Relaxed point defects in Hf2B3 (Cmcm)

Each is one defect in a periodic cell, named by the atoms that it adds and removes. Nearby atoms may have rearranged, and its site needn't be the most stable one. Unless it was free, the lattice is the bulk crystal's, which may come from another functional.

One interstitial Au atom (AuB54Hf36), relaxed in r2SCAN with the lattice free:
91
Lattice="0 -0.0018 -9.5523 5.2318 10.2586 0.0019 20.9273 20.5172 0.0037" pbc="T T T"
B 1.754 3.264 -8.72
B 6.983 7.955 -8.723
B 6.978 9.805 -8.722
Hf 8.721 11.635 -8.722
B 10.455 13.523 -8.719
Hf 13.952 16.382 -8.718
B 15.69 18.214 -8.721
B 15.695 20.064 -8.72
B 19.184 20.104 -8.698
Hf 17.442 21.924 -8.718
Hf 20.927 21.924 -8.718
B 19.184 23.799 -8.718
Hf 5.338 6.094 -8.607
Hf 22.567 26.611 -8.603
B 24.416 28.589 -8.556
B 1.741 2.298 -7.137
Hf 3.489 4.101 -7.082
B 6.997 7.045 -7.111
Hf 5.247 8.917 -7.125
Hf 8.721 8.892 -7.129
B 6.978 10.726 -7.139
B 10.463 10.726 -7.139
B 10.469 12.557 -7.135
Hf 12.207 14.396 -7.111
B 15.676 17.304 -7.109
Hf 17.426 19.175 -7.123
B 19.184 21.038 -7.13
B 19.184 22.86 -7.131
Hf 20.93 24.655 -7.109
B 24.416 27.641 -7.076
Hf 8.721 11.595 -5.554
B 19.184 20.14 -5.558
B 24.416 28.609 -5.566
B 1.736 3.176 -5.548
Hf 5.212 6.174 -5.537
B 6.994 7.97 -5.542
B 6.98 9.809 -5.544
B 10.474 13.434 -5.546
Hf 13.952 16.386 -5.532
B 15.679 18.228 -5.54
B 15.693 20.068 -5.542
Hf 17.444 21.916 -5.546
Hf 20.924 21.916 -5.546
B 19.184 23.796 -5.54
Hf 22.693 26.691 -5.533
B 1.685 2.246 -3.95
Hf 3.489 3.8 -3.963
B 3.489 5.824 -3.988
B 6.99 7.047 -3.967
Hf 5.268 8.959 -3.959
Hf 12.217 14.373 -3.963
B 15.683 17.306 -3.966
Hf 17.405 19.218 -3.957
B 19.184 21.033 -3.951
Hf 20.919 24.632 -3.961
B 24.416 27.906 -3.994
Hf 8.721 8.886 -3.95
B 6.974 10.709 -3.945
B 10.467 10.709 -3.945
B 10.524 12.505 -3.949
B 19.184 22.857 -3.948
Hf 5.309 6.091 -2.489
Hf 22.596 26.608 -2.485
B 24.416 28.667 -2.462
B 1.732 3.205 -2.351
B 6.98 7.954 -2.352
B 6.973 9.801 -2.35
Hf 13.952 16.383 -2.367
B 15.693 18.213 -2.35
B 19.184 23.792 -2.353
Hf 8.721 11.595 -2.338
B 10.478 13.464 -2.349
B 15.7 20.06 -2.348
B 19.184 20.139 -2.349
Hf 17.449 21.919 -2.345
Hf 20.919 21.919 -2.345
B 1.734 2.3 -0.758
Hf 3.489 4.036 -0.791
Au 3.489 6.801 -0.753
B 6.98 7.005 -0.766
Hf 5.272 8.937 -0.757
Hf 8.721 8.882 -0.764
B 6.974 10.722 -0.755
B 10.467 10.722 -0.755
B 10.476 12.559 -0.756
Hf 12.216 14.401 -0.764
B 15.693 17.264 -0.764
Hf 17.401 19.195 -0.755
B 19.184 21.007 -0.751
B 19.184 22.853 -0.754
Hf 20.921 24.66 -0.762
